Relaxed point defects in AgAlS2 (P3m1)

Each is one defect in a periodic cell, named by the atoms that it adds and removes. Nearby atoms may have rearranged, and its site needn't be the most stable one. Unless it was free, the lattice is the bulk crystal's, which may come from another functional.

One S vacancy (Ag12Al12S23, charge +2), loosely relaxed in r2SCAN:
47
Lattice="7.0343 0 -6.8517 -3.5172 6.0919 -6.8517 3.5172 6.0919 6.8517" pbc="T T T"
S 3.583 6.123 -9.403
S 5.272 9.059 -9.389
S 0.025 6.101 -9.286
S 5.265 2.941 -9.225
Ag 0.669 5.839 -6.975
Ag 3.761 6.157 -6.959
Ag 6.941 6.313 -6.957
Ag 5.008 9.093 -6.95
Ag 5.192 3.171 -6.826
Ag 1.868 9.165 -6.819
S 5.336 1.032 -5.079
S 7.048 3.998 -5.082
S -0.044 4.075 -5.082
S 3.509 4.058 -5.07
S 1.728 7.11 -5.067
S 5.283 7.091 -5.08
S 3.543 10.143 -5.058
S 7.075 10.173 -5.083
Al 3.499 2.042 -3.651
Al 1.745 5.051 -3.713
Al 5.257 5.085 -3.679
Al 3.551 8.116 -3.655
Al 7.027 8.098 -3.672
Al 5.282 11.186 -3.712
Al 6.838 2.142 -3.581
Al -1.763 4.841 -3.592
Al 0.195 8.22 -3.574
S -0.065 6.115 -2.55
S 7.025 6.057 -2.457
S 1.727 3.051 -2.432
S 5.186 3.092 -2.368
S 3.49 6.096 -2.448
S 5.305 9.147 -2.447
S 1.846 9.176 -2.366
Ag 1.778 3.72 -0.11
Ag 9.955 5.792 -0.108
Ag 6.845 6.009 -0.038
Ag 3.566 6.323 -0.036
Ag 1.75 8.978 0.033
Ag 5.361 9.01 -0.021
S 3.524 3.983 1.785
S 1.758 7.073 1.788
S 5.281 7.091 1.824
Al 1.769 5.054 3.147
Al 5.286 5.082 3.219
Al 3.511 8.096 3.206
S 3.512 6.052 4.423

One S vacancy (Ag12Al12S23, charge -2), relaxed in r2SCAN:
47
Lattice="7.0343 0 -6.8517 -3.5172 6.0919 -6.8517 3.5172 6.0919 6.8517" pbc="T T T"
Al 5.238 5.034 -10.327
Al 3.522 8.029 -10.308
S -0.029 6.042 -9.473
S 5.27 2.932 -9.313
S 3.43 6.002 -9.142
S 5.225 9.169 -9.138
Ag 6.258 2.443 -7.057
Ag -2.938 5.934 -7.114
Ag 1.416 3.437 -6.986
Ag -0.1 6.092 -7.006
Ag 1.566 8.856 -6.912
Ag 3.034 6.099 -6.798
Ag 5.39 9.441 -6.786
S 3.509 4.013 -5.181
S 3.417 10.053 -5.163
S 5.291 0.941 -5.126
S -0.063 4.099 -5.103
Ag -1.744 7.09 -5.057
S 5.17 7.099 -5.114
S 6.987 3.955 -4.98
S 1.626 7.067 -4.972
S 7.041 10.194 -5.035
Al 3.499 1.965 -3.898
Al 1.726 4.98 -3.77
Al 5.195 5.063 -3.786
Al 6.993 8.061 -3.794
Al 5.267 11.114 -3.755
Al 3.468 8.088 -3.675
Al -0.019 8.115 -3.358
S 1.72 2.943 -2.659
S 5.196 2.997 -2.48
S 3.461 6.013 -2.469
S 6.96 6.064 -2.485
S 5.251 9.093 -2.486
S 1.768 9.155 -2.369
S 0.012 5.997 -2.315
Ag 2.129 2.588 -0.295
Ag 0.53 5.324 -0.086
Ag 3.557 5.688 -0.077
Ag 7.2 5.986 -0.072
S 5.215 6.989 1.572
S 1.665 7.055 1.677
S 3.378 3.884 1.753
Al 3.443 8.048 2.939
Al 5.228 4.997 3.062
Al 1.669 5.067 3.105
S 3.456 6.035 4.235

One S vacancy (Ag12Al12S23, charge +1, atomic moments summing to 0.3 μB), loosely relaxed in r2SCAN:
47
Lattice="7.0343 0 -6.8517 -3.5172 6.0919 -6.8517 3.5172 6.0919 6.8517" pbc="T T T"
S 5.272 3.013 -9.268
S 0.011 6.103 -9.29
S 3.553 6.107 -9.333
S 5.27 9.09 -9.334
Ag 0.528 5.947 -6.952
Ag 1.828 3.022 -6.86
Ag 5.172 3.205 -6.865
Ag 3.674 6.14 -6.899
Ag 6.964 6.149 -6.894
Ag 1.873 9.13 -6.869
Ag 5.093 9.168 -6.904
S 5.327 1.015 -5.097
S 7.059 4.024 -5.101
S -0.023 4.092 -5.101
S 3.516 4.061 -5.065
S 1.716 7.106 -5.062
S 5.266 7.111 -5.064
S 7.058 10.185 -5.085
S 3.52 10.137 -5.047
Al 3.523 2.042 -3.667
Al 6.985 2.049 -3.669
Al -1.766 4.996 -3.652
Al 1.725 5.059 -3.692
Al 5.27 5.078 -3.669
Al 7.036 8.117 -3.661
Al 5.281 11.185 -3.686
Al 3.529 8.108 -3.637
Al 0.065 8.16 -3.622
S -0.054 6.107 -2.484
S 1.742 3.041 -2.443
S 5.258 3.056 -2.43
S 3.49 6.079 -2.432
S 7.03 6.074 -2.445
S 5.289 9.146 -2.432
S 1.788 9.152 -2.401
Ag 1.842 3.572 -0.096
Ag 10.114 5.844 -0.089
Ag 6.931 5.941 -0.025
Ag 3.602 6.264 -0.02
Ag 1.641 8.948 -0.005
S 3.512 4.004 1.775
S 1.754 7.092 1.788
S 5.282 7.084 1.799
Al 1.76 5.053 3.158
Al 5.272 5.079 3.211
Al 3.504 8.119 3.182
S 3.505 6.076 4.412

One Ag vacancy (Ag11Al12S24, charge -1), loosely relaxed in r2SCAN:
47
Lattice="7.0343 0 -6.8517 -3.5172 6.0919 -6.8517 3.5172 6.0919 6.8517" pbc="T T T"
S 0.023 6.102 -9.282
S 3.557 6.101 -9.282
S 5.29 9.15 -9.258
S 5.313 3.05 -9.219
Ag 5.764 1.237 -7.372
Ag 1.786 3.386 -6.876
Ag 3.307 6.114 -6.871
Ag 0.169 6.298 -6.869
Ag 5.458 9.035 -6.847
S 0.029 4.061 -5.066
S 3.532 4.077 -5.057
S 7.097 4.079 -5.058
S -1.697 7.119 -5.054
S 5.305 7.132 -5.051
S 3.549 10.165 -5.06
S 7.074 10.159 -5.056
S 5.318 1.035 -5.027
S 1.801 7.122 -5.028
Al 3.552 2.036 -3.716
Al 7.068 2.041 -3.702
Al 1.802 5.046 -3.667
Al -1.729 5.065 -3.684
Al 5.297 5.082 -3.721
Al -0.013 8.11 -3.659
Al 3.558 8.139 -3.655
Al 7.08 8.195 -3.66
Al 5.315 11.199 -3.711
S 1.783 3.024 -2.421
S 5.296 3.065 -2.441
S 0.03 6.072 -2.422
S 3.548 6.103 -2.422
S 7.037 6.122 -2.436
S 1.771 9.14 -2.425
S 5.286 9.171 -2.419
Ag 6.675 5.92 -0.052
Ag 1.459 2.852 -0.03
Ag 5.22 3.126 -0.012
Ag 3.566 5.944 -0.006
Ag 0.21 6.155 -0.017
Ag 1.563 9.051 -0.021
S 3.568 4.077 1.818
S 1.776 7.115 1.778
S 5.301 7.11 1.787
Al 1.773 5.081 3.179
Al 5.283 5.097 3.199
Al 3.517 8.136 3.178
S 3.507 6.108 4.458

One interstitial S atom (Ag12Al12S25, charge -2), relaxed in r2SCAN:
49
Lattice="7.0343 0 -6.8517 -3.5172 6.0919 -6.8517 3.5172 6.0919 6.8517" pbc="T T T"
S 5.11 9.219 -9.517
S 5.272 3.067 -9.251
S -0.016 6.091 -9.317
S 3.555 6.187 -9.28
Ag 4.777 9.462 -7.081
Ag 5.135 3.146 -6.866
Ag -0.03 6.308 -6.887
Ag 3.847 6.482 -6.923
Ag 1.557 8.955 -6.895
S -1.925 7.018 -5.27
S 1.927 6.996 -5.264
S 5.22 1.031 -5.08
S -0.027 3.988 -5.089
S 3.535 4.014 -5.077
S 6.986 4.124 -5.1
S 3.605 10.171 -5.099
S 5.28 7.024 -4.9
S 6.967 10.197 -4.899
Al 7.004 1.991 -3.892
Al 1.81 5.075 -3.868
Al -1.843 5.092 -3.778
Al 3.549 8.053 -3.783
Al 3.512 2.03 -3.709
Al 5.256 5.091 -3.595
Al 7.041 8.126 -3.643
Al 5.295 11.178 -3.6
S 0.003 5.92 -2.661
S 1.913 9.248 -2.669
S 5.28 3.036 -2.463
S 1.759 3.062 -2.46
S 3.416 6.092 -2.424
S 7.051 6.085 -2.405
Al 0.003 8.133 -2.379
S 5.26 9.126 -2.401
Ag -0.08 5.508 -0.23
S 0.02 8.139 -0.246
Ag 2.322 9.414 -0.238
Ag 3.019 6.136 -0.07
Ag 0.205 11.703 -0.078
Ag 2.012 2.951 -0.04
Ag 7.225 6.149 -0.024
Ag 5.268 9.066 -0.009
S 3.534 4.246 1.595
S 5.32 7.157 1.757
S 1.838 7.148 1.949
Al 5.254 5.138 2.96
Al 1.806 5.143 3.069
Al 3.52 8.095 3.25
S 3.569 6.013 4.424

One interstitial Ag atom (Ag13Al12S24, charge +1), relaxed in r2SCAN:
49
Lattice="7.0343 0 -6.8517 -3.5172 6.0919 -6.8517 3.5172 6.0919 6.8517" pbc="T T T"
S 5.257 3.016 -9.318
S 0.016 6.108 -9.343
S 3.524 6.083 -9.307
S 5.269 9.132 -9.31
Ag 5.245 7.013 -7.5
Ag 2.717 5.765 -7.016
Ag 5.384 9.827 -6.982
Ag 5.501 2.898 -6.919
Ag -0.254 6.271 -6.944
S 3.521 4.048 -5.152
S 5.309 1.001 -5.107
S 0.011 4.048 -5.066
S 7.059 4.031 -5.107
S 1.747 7.102 -5.099
S 5.289 7.103 -5.085
S 3.523 10.16 -5.117
S 7.063 10.154 -5.095
S -1.738 7.089 -5.032
Al 3.527 2.047 -3.757
Al 5.28 5.088 -3.781
Al 3.531 8.099 -3.769
Al 7.023 8.113 -3.752
Al 5.265 11.137 -3.756
Al 6.998 2.025 -3.718
Al -1.75 5.024 -3.697
Al 1.811 5.07 -3.745
Al 0.027 8.127 -3.697
S 1.767 3.042 -2.483
S 5.266 3.062 -2.501
S 0.007 6.075 -2.451
S 3.525 6.081 -2.492
S 7.029 6.089 -2.49
S 1.783 9.119 -2.471
S 5.268 9.134 -2.491
Ag 1.797 2.908 -0.057
Ag 4.842 3.259 -0.141
Ag 0.712 5.729 -0.14
Ag 6.757 5.838 -0.108
Ag 3.642 6.279 -0.081
Ag 5.159 9.071 -0.069
Ag 2.126 9.369 -0.109
Ag 0.038 0.159 -0.043
S 3.529 4.043 1.793
S 1.786 7.09 1.752
S 5.282 7.093 1.754
Al 1.756 5.108 3.142
Al 5.297 5.063 3.153
Al 3.517 8.11 3.16
S 3.532 6.077 4.394

One interstitial Al atom (Ag12Al13S24, charge +3), relaxed in r2SCAN:
49
Lattice="7.0343 0 -6.8517 -3.5172 6.0919 -6.8517 3.5172 6.0919 6.8517" pbc="T T T"
S 3.598 6.12 -9.354
S 5.303 3.013 -9.271
S 0.015 6.094 -9.264
S 5.178 9.187 -9.212
Ag -0.011 5.173 -7.102
Ag 3.886 6.381 -6.977
Ag 4.886 3.325 -6.936
Ag 6.982 6.277 -6.863
Ag 6.825 11.985 -6.908
Ag 5.516 9.049 -6.817
Al 0.113 8.064 -6.042
S 1.905 7.012 -5.273
S -1.714 7.115 -5.189
S 5.298 1.003 -5.027
S 0.012 4.017 -5.01
S 3.527 4.005 -5.002
S 7.03 4.07 -4.962
S 5.301 7.086 -4.998
S 3.559 10.139 -4.987
S 7.067 10.145 -5.049
Al 3.491 2.01 -3.665
Al 6.974 2.069 -3.665
Al -1.722 5.009 -3.682
Al 1.746 5.03 -3.694
Al 5.223 5.07 -3.611
Al 3.553 8.146 -3.647
Al 7.028 8.133 -3.598
Al 5.317 11.194 -3.649
Al -0.09 8.174 -3.298
S 3.448 6.107 -2.462
S 1.742 3.025 -2.405
S 5.229 3.032 -2.38
S 0.002 6.074 -2.438
S 6.979 6.104 -2.381
S 1.768 9.137 -2.422
S 5.281 9.169 -2.4
Ag 0.884 3.455 -0.237
Ag 6.107 3.509 -0.244
Ag 3.225 6.265 -0.06
Ag 7.284 6.44 -0.036
Ag 5.422 8.927 -0.009
Ag 1.592 8.977 -0.008
S 3.538 4.021 1.685
S 1.757 7.084 1.83
S 5.283 7.071 1.794
Al 1.678 5.118 3.238
Al 5.328 5.071 3.156
Al 3.546 8.053 3.196
S 3.524 6.011 4.381

One interstitial Al atom (Ag12Al13S24, charge +2, atomic moments summing to 0.5 μB), relaxed in r2SCAN:
49
Lattice="7.0343 0 -6.8517 -3.5172 6.0919 -6.8517 3.5172 6.0919 6.8517" pbc="T T T"
S 5.303 3.023 -9.276
S 0.002 6.067 -9.293
S 3.557 6.102 -9.307
S 5.244 9.148 -9.229
Ag -0.024 5.156 -7.118
Ag 4.871 3.368 -6.948
Ag 3.757 6.419 -6.921
Ag 6.907 12.058 -6.874
Ag 6.945 6.277 -6.845
Ag 5.521 9.075 -6.829
Al 0.036 8.095 -6.285
S -1.731 7.108 -5.097
S 1.798 7.075 -5.125
S 5.297 0.998 -5.026
S 0 4.043 -5.007
S 3.527 4.022 -5.005
S 7.054 4.069 -4.98
S 5.286 7.083 -4.996
S 3.542 10.115 -4.993
S 7.055 10.145 -5.036
Al 3.507 2.007 -3.662
Al 7.036 2.043 -3.679
Al -1.731 5.05 -3.659
Al 1.738 5.065 -3.683
Al 5.304 11.184 -3.654
Al 5.243 5.066 -3.62
Al 3.519 8.131 -3.626
Al 7.031 8.127 -3.6
Al -0.029 8.135 -3.439
S 1.745 3.039 -2.437
S 5.279 3.031 -2.425
S 0.001 6.077 -2.407
S 3.476 6.087 -2.432
S 7.016 6.087 -2.401
S 1.762 9.134 -2.397
S 5.276 9.15 -2.404
Ag 0.922 3.477 -0.256
Ag 6.121 3.487 -0.264
Ag 7.307 6.44 -0.051
Ag 3.219 6.175 -0.031
Ag 5.413 8.921 -0.008
Ag 1.6 8.957 0.007
S 3.531 4.028 1.758
S 1.766 7.092 1.838
S 5.292 7.077 1.79
Al 1.742 5.074 3.226
Al 5.3 5.05 3.156
Al 3.551 8.062 3.187
S 3.536 6.042 4.409

S in place of one Al atom (Ag12Al11S25, charge +1), loosely relaxed in r2SCAN:
48
Lattice="7.0343 0 -6.8517 -3.5172 6.0919 -6.8517 3.5172 6.0919 6.8517" pbc="T T T"
S 5.274 3.064 -9.275
S -0.022 6.069 -9.289
S 3.514 6.119 -9.283
S 5.262 9.122 -9.293
Ag 6.973 0.238 -6.861
Ag 1.752 3.157 -6.856
Ag 0.172 5.998 -6.881
Ag 3.559 6.056 -6.853
Ag 5.304 9.231 -6.864
Ag 5.424 2.946 -6.845
S 5.2 0.957 -5.073
S 0.025 4.028 -5.078
S 3.536 4.042 -5.056
S 7.036 4.146 -5.093
S -1.672 7.045 -5.121
S 1.793 7.084 -5.093
S 5.281 7.128 -5.086
S 3.509 10.127 -5.076
S 7.036 10.155 -5.053
Al 0.03 8.091 -3.755
Al 3.471 1.984 -3.705
Al -1.72 5.066 -3.728
Al 1.765 5.06 -3.671
Al 5.281 5.121 -3.723
Al 3.525 8.109 -3.673
Al 7.036 8.133 -3.663
Al 5.228 11.141 -3.696
S 7.019 2.03 -3.573
S -0.003 6.091 -2.455
S 1.727 9.119 -2.452
S 1.782 3.034 -2.411
S 5.3 3.018 -2.431
S 3.527 6.072 -2.432
S 7.028 6.089 -2.44
S 5.277 9.144 -2.42
Ag 1.443 2.914 -0.002
Ag 5.327 3.074 -0.005
Ag 3.488 6.096 -0.011
Ag 7.017 6.129 -0.014
Ag 0.089 6.235 -0.036
Ag 1.595 9.112 -0.032
S 3.517 4.048 1.761
S 1.768 7.12 1.779
S 5.262 7.084 1.774
Al 1.75 5.104 3.129
Al 5.245 5.056 3.161
Al 3.527 8.126 3.18
S 3.488 6.069 4.417

Ag in place of one S atom (Ag13Al12S23, charge +1), loosely relaxed in r2SCAN:
48
Lattice="7.0343 0 -6.8517 -3.5172 6.0919 -6.8517 3.5172 6.0919 6.8517" pbc="T T T"
S 0.021 6.095 -9.255
S 3.563 6.095 -9.285
S 5.284 9.104 -9.309
S 5.284 3.013 -9.241
Ag 0.499 6.034 -6.904
Ag 3.627 6.267 -6.859
Ag 6.713 6.476 -6.945
Ag 5.116 9.301 -6.885
Ag 1.672 3.098 -6.82
Ag 5.289 3.132 -6.828
Ag 1.805 9.064 -6.836
Ag -1.79 7.026 -5.454
S 3.525 4.042 -5.056
S 7.049 4.024 -5.076
S 7.047 10.15 -5.055
S 5.314 1.001 -5.012
S 0.008 4.043 -5.046
S 1.773 7.086 -5.019
S 5.278 7.102 -5.012
S 3.544 10.119 -5
Al 1.764 5.029 -3.664
Al 5.288 5.067 -3.674
Al 3.526 2.046 -3.65
Al 7.004 2.055 -3.647
Al -1.76 4.999 -3.632
Al 0.045 8.13 -3.648
Al 3.546 8.104 -3.581
Al 7.06 8.132 -3.646
Al 5.306 11.159 -3.646
S -0.016 6.088 -2.458
S 1.749 3.012 -2.418
S 5.269 3.052 -2.406
S 3.51 6.061 -2.401
S 7.049 6.073 -2.436
S 1.779 9.137 -2.388
S 5.302 9.13 -2.381
Ag 9.93 6.209 -0.131
Ag 1.911 3.38 -0.044
Ag 6.829 5.765 -0.047
Ag 3.746 6.311 -0.013
Ag 1.683 8.886 0.011
S 3.548 4.01 1.797
S 1.766 7.083 1.796
S 5.309 7.054 1.831
Al 1.756 5.045 3.141
Al 5.3 5.072 3.237
Al 3.5 8.094 3.193
S 3.51 6.058 4.419

Ag in place of one S atom (Ag13Al12S23, charge +3), loosely relaxed in r2SCAN:
48
Lattice="7.0343 0 -6.8517 -3.5172 6.0919 -6.8517 3.5172 6.0919 6.8517" pbc="T T T"
S 0.05 6.091 -9.26
S 3.571 6.105 -9.336
S 5.248 9.045 -9.314
S 5.259 2.872 -9.116
Ag 1.022 6.373 -7.079
Ag 4.091 6.278 -6.988
Ag 4.526 9.292 -7.025
Ag 6.467 11.659 -6.893
Ag 1.511 3.237 -6.826
Ag 5.165 3.304 -6.76
Ag 7.052 6.057 -6.806
S 7.064 3.951 -5.053
S 5.348 0.976 -5.049
S 3.479 4.041 -5.006
S 5.261 7.052 -4.979
S 3.546 10.11 -4.978
S 7.123 10.132 -4.987
S -0.014 4.035 -4.925
S 1.691 7.094 -4.924
Al 3.512 2.03 -3.701
Al 5.326 11.113 -3.691
Al 6.839 2.105 -3.551
Al 1.751 5.072 -3.619
Al 5.208 5.084 -3.606
Al 3.569 8.095 -3.576
Al 7.038 8.051 -3.598
Al -1.768 4.793 -3.45
Al 0.19 8.172 -3.402
S 1.747 2.999 -2.355
S 5.184 3.066 -2.351
S 6.999 6.022 -2.377
S -0.071 6.068 -2.401
S 5.325 9.124 -2.372
S 3.467 6.082 -2.341
S 1.864 9.175 -2.282
Ag 1.799 0.885 -0.634
Ag 1.971 3.658 -0.038
Ag 6.92 6.011 0.046
Ag 3.54 6.39 0.045
Ag 5.018 3.217 0.053
Ag 1.954 9.271 0.108
S 3.507 3.946 1.937
S 1.758 7.035 1.862
S 5.267 7.039 1.876
Al 1.695 5.038 3.204
Al 5.27 5.05 3.236
Al 3.497 8.088 3.249
S 3.511 6.033 4.504

Ag in place of one S atom (Ag13Al12S23, charge -1), loosely relaxed in r2SCAN:
48
Lattice="7.0343 0 -6.8517 -3.5172 6.0919 -6.8517 3.5172 6.0919 6.8517" pbc="T T T"
S 5.307 3.054 -9.302
S 0.161 6.064 -9.284
S 5.257 9.089 -9.335
Ag 3.701 6.169 -9.07
Ag 3.838 3.578 -7.358
Ag 0.998 3.974 -7.198
Ag 5.003 8.096 -7.158
Ag 5.957 5.42 -7.064
Ag 0.319 6.832 -6.961
Ag 2.39 9.319 -6.991
Ag 3.092 6.12 -6.566
S 5.287 1.003 -5.211
S -1.634 7.086 -5.22
S 7.113 10.092 -5.2
S 7.104 4.095 -5.122
S 0.099 3.999 -4.976
S 3.535 10.123 -4.977
S 3.574 4.008 -4.875
S 5.354 7.15 -4.885
S 1.772 7.106 -4.783
Al 7.081 2.015 -3.969
Al -1.731 5.052 -3.888
Al 5.449 11.223 -3.875
Al 7.174 8.088 -3.721
Al 3.566 1.988 -3.644
Al 5.349 5.039 -3.638
Al 0.008 8.085 -3.551
Al 3.588 8.151 -3.553
Al 1.797 5.027 -3.515
S 5.374 2.96 -2.462
S 1.785 2.975 -2.352
S -0.037 6.045 -2.377
S 7.105 6.058 -2.408
S 5.407 9.228 -2.444
S 3.593 6.082 -2.328
S 1.797 9.145 -2.34
Ag 6.848 6.473 -0.057
Ag 2.158 3.244 -0.007
Ag 3.884 5.798 0.034
Ag 1.818 8.904 0.034
Ag 0.049 12.128 -0.002
S 1.857 7.064 1.794
S 3.587 4.025 1.89
S 5.338 7.065 1.87
Al 1.8 5.063 3.148
Al 3.537 8.052 3.208
Al 5.361 5.08 3.253
S 3.569 6.049 4.458

Ag in place of one S atom (Ag13Al12S23, charge +2, atomic moments summing to 0.6 μB), loosely relaxed in r2SCAN:
48
Lattice="7.0343 0 -6.8517 -3.5172 6.0919 -6.8517 3.5172 6.0919 6.8517" pbc="T T T"
S 3.546 6.116 -9.385
S 5.25 9.074 -9.336
S 5.243 2.92 -9.188
S 0.028 6.09 -9.245
Ag 1.054 6.704 -7.18
Ag 4.181 6.415 -7.101
Ag 4.664 9.478 -7.036
Ag 6.563 0.333 -6.939
Ag 1.778 3.262 -6.865
Ag 4.986 3.184 -6.815
Ag -1.404 6.02 -6.05
S 7.017 3.964 -5.091
S 7.057 10.134 -5.077
S 5.277 0.995 -4.999
S 0.014 3.992 -5
S 3.457 4 -4.974
S 5.247 7.046 -5.026
S 3.505 10.107 -4.989
S 1.726 7.06 -4.936
Al 5.214 5.078 -3.651
Al 7.044 8.078 -3.685
Al 5.261 11.128 -3.701
Al 3.43 2.053 -3.571
Al 6.865 2.138 -3.584
Al 1.713 5.038 -3.596
Al 3.545 8.088 -3.632
Al -1.804 4.842 -3.55
Al 0.169 8.176 -3.502
S 7.003 6.044 -2.443
S -0.099 6.08 -2.45
S 3.468 6.078 -2.377
S 5.309 9.12 -2.424
S 1.692 3.012 -2.306
S 5.189 3.074 -2.344
S 1.85 9.155 -2.306
Ag 3.855 6.469 -0.055
Ag 5.075 3.551 -0.004
Ag 0.077 6.191 -0.021
Ag 6.91 6.302 -0.03
Ag 1.767 9.014 0.069
Ag 1.661 2.602 0.181
S 1.751 7.044 1.798
S 3.484 3.923 1.861
S 5.268 7.013 1.896
Al 1.706 5.03 3.13
Al 5.235 5.038 3.265
Al 3.511 8.056 3.277
S 3.458 6.014 4.454

Ag in place of one S atom (Ag13Al12S23, charge -2, atomic moments summing to 0.6 μB), relaxed in r2SCAN:
48
Lattice="7.0343 0 -6.8517 -3.5172 6.0919 -6.8517 3.5172 6.0919 6.8517" pbc="T T T"
S 0.233 6.02 -9.377
S 5.354 9.04 -9.315
S 5.378 2.985 -9.203
Ag 3.68 6.231 -9.186
Ag 3.875 4.079 -7.414
Ag 0.997 4.09 -7.203
Ag 5.545 6.342 -7.159
Ag -0.253 6.784 -7.136
Ag 4.2 8.93 -7.147
Ag 2.637 6.571 -6.859
Ag -3.216 5.932 -6.831
S 5.362 0.922 -5.304
S 7.226 4.068 -5.194
S 7.211 10.006 -5.156
S -1.544 7.003 -5.094
S 3.66 10.056 -4.976
S 0.151 3.967 -4.933
S 3.617 4.005 -4.944
S 5.431 7.089 -4.845
S 1.872 6.997 -4.642
Al 7.144 2.039 -4.068
Al 5.527 11.134 -3.907
Al 3.699 1.966 -3.798
Al -1.66 4.946 -3.754
Al 5.399 5.019 -3.697
Al 7.237 8.031 -3.63
Al 1.899 4.96 -3.495
Al 3.671 8.037 -3.498
Al 0.136 7.988 -3.448
S 5.475 2.952 -2.59
S 1.898 2.902 -2.385
S 7.173 5.971 -2.394
S 5.467 9.156 -2.392
S 0.027 5.977 -2.254
S 3.687 5.985 -2.263
S 1.915 9.12 -2.297
Ag 4.884 3.06 -0.148
Ag 1.974 3.311 -0.005
Ag 7.003 5.855 0.007
Ag 3.893 5.886 0.106
Ag 1.915 8.848 0.076
S 5.398 7.027 1.837
S 3.698 3.956 1.944
S 1.936 7.017 1.858
Al 1.847 4.978 3.175
Al 5.416 5.053 3.234
Al 3.619 8.014 3.24
S 3.646 5.995 4.481

Al in place of one S atom (Ag12Al13S23, charge +1), relaxed in r2SCAN:
48
Lattice="7.0343 0 -6.8517 -3.5172 6.0919 -6.8517 3.5172 6.0919 6.8517" pbc="T T T"
Al 3.749 7.939 -9.868
S 5.366 2.834 -9.193
S 0.024 6.113 -9.241
S 3.554 5.84 -9.064
S 5.436 9.212 -9.087
Ag -1.081 6.667 -6.965
Ag 1.57 8.332 -7.048
Ag 5.113 3.045 -6.835
Ag 3.693 6.17 -6.716
Ag 5.436 9.426 -6.716
S 7.136 4.098 -5.267
S 5.314 0.86 -5.106
S 3.596 4.012 -5.079
S -0.005 4.062 -5.053
S 5.335 7.099 -5.059
S 1.742 7.122 -4.978
S 3.572 10.084 -5.017
S 7.119 10.167 -4.897
Al 1.77 5.05 -3.767
Al 3.559 1.981 -3.729
Al 5.315 5.043 -3.717
Al 3.597 8.079 -3.664
Al 7.076 8.061 -3.641
Al 5.246 11.093 -3.586
Al 0.174 8.236 -3.459
Al -1.711 4.822 -3.438
S 1.799 3.046 -2.535
S 5.346 2.98 -2.457
S 3.539 6.019 -2.471
S 7.067 6.008 -2.482
S -0.024 6.11 -2.504
S 5.329 9.059 -2.377
S 1.915 9.166 -2.327
Ag 2.365 3.45 -0.242
Ag 10.213 6.139 -0.196
Ag 0.122 5.958 -0.103
Ag 7.212 6.054 -0.06
Ag 3.276 6.39 -0.123
Ag 5.07 8.975 0.009
Ag 1.644 9.757 -0.016
Al 0.743 1.779 1.434
S 5.344 7.028 1.718
S 3.518 3.935 1.847
S 1.806 7.102 1.756
Al 1.801 5.069 3.094
Al 3.574 8.057 3.093
Al 5.389 5.049 3.154
S 3.574 6.023 4.297

Al in place of one S atom (Ag12Al13S23, charge -3), loosely relaxed in r2SCAN:
48
Lattice="7.0343 0 -6.8517 -3.5172 6.0919 -6.8517 3.5172 6.0919 6.8517" pbc="T T T"
S 5.321 2.888 -9.278
S -0.091 6.037 -9.27
Al 3.54 6.064 -9.275
S 5.324 9.183 -9.306
Ag 2.925 4.352 -7.387
Ag 5.28 6.07 -7.329
Ag 2.674 7.104 -7.154
Ag 5.443 2.933 -6.862
Ag 5.312 9.006 -6.865
Ag -0.002 5.934 -6.84
Ag -3.436 6.004 -6.757
S 5.189 0.975 -5.158
S 7.036 4.027 -5.092
S -1.628 7.117 -5.147
S 6.975 10.006 -5.113
S 0.025 4.027 -5.009
S 3.491 3.963 -4.986
S 5.291 7.046 -4.963
S 1.761 7.048 -4.879
S 3.482 10.045 -4.915
Al 3.488 1.956 -3.696
Al 7.045 2.103 -3.722
Al 5.265 5.015 -3.732
Al 7.029 8.05 -3.678
Al 1.772 4.99 -3.623
Al 0.024 8.047 -3.603
Al 3.51 8 -3.563
Al 5.214 10.977 -3.56
Al -1.525 5.012 -3.533
S 1.737 2.958 -2.416
S 5.213 3.076 -2.44
S 3.535 5.976 -2.368
S 7.045 5.991 -2.438
S 1.769 9.102 -2.361
S 0.174 6.083 -2.26
S 5.25 8.927 -2.321
Ag 6.02 3.847 -0.278
Ag 2.267 2.739 -0.09
Ag 6.982 6.649 -0.117
Ag 3.726 5.873 0.013
Ag 1.285 8.851 -0.03
S 3.554 4.025 1.824
S 1.787 7.029 1.779
S 5.245 7.028 1.821
Al 1.801 5.056 3.133
Al 3.497 8.023 3.137
Al 5.224 5.044 3.24
S 3.497 6.041 4.49

Al in place of one S atom (Ag12Al13S23, charge -2, atomic moments summing to 0.5 μB), relaxed in r2SCAN:
48
Lattice="7.0343 0 -6.8517 -3.5172 6.0919 -6.8517 3.5172 6.0919 6.8517" pbc="T T T"
S 5.325 2.892 -9.296
S 0.01 6.037 -9.285
S 5.279 9.157 -9.293
Al 3.568 6.067 -9.196
Ag 2.967 4.262 -7.349
Ag 5.316 5.929 -7.249
Ag 2.685 7.041 -7.088
Ag 5.546 2.93 -6.891
Ag 5.41 8.866 -6.89
Ag -0.049 5.987 -6.848
Ag -3.34 6.11 -6.803
S 5.185 0.964 -5.159
S 7.006 10.036 -5.173
S 7.011 4.028 -5.075
S -1.682 7.082 -5.075
S 0.029 4.021 -5.043
S 3.457 10.051 -4.951
S 3.486 3.964 -4.944
S 5.269 7.086 -4.946
S 1.733 7.051 -4.847
Al 5.255 11.054 -3.819
Al 3.461 1.967 -3.656
Al 6.959 2.096 -3.71
Al 5.237 5.044 -3.7
Al 7.043 8.06 -3.683
Al -1.594 4.968 -3.641
Al 1.741 4.997 -3.601
Al 0.005 8.056 -3.576
Al 3.504 8.052 -3.547
S 1.714 2.964 -2.388
S 5.193 3.096 -2.422
S 7.035 6.01 -2.429
S 1.762 9.128 -2.357
S 5.315 9.088 -2.382
S 3.514 6.038 -2.349
S 0.075 6.066 -2.271
Ag 6.147 3.807 -0.331
Ag 6.861 6.723 -0.126
Ag 2.076 2.757 -0.026
Ag 3.782 5.765 0.009
Ag 1.449 8.757 -0.023
S 3.523 4.012 1.839
S 1.768 7.03 1.789
S 5.251 7.031 1.834
Al 1.795 5.047 3.146
Al 3.497 8.031 3.128
Al 5.249 5.058 3.239
S 3.512 6.037 4.473
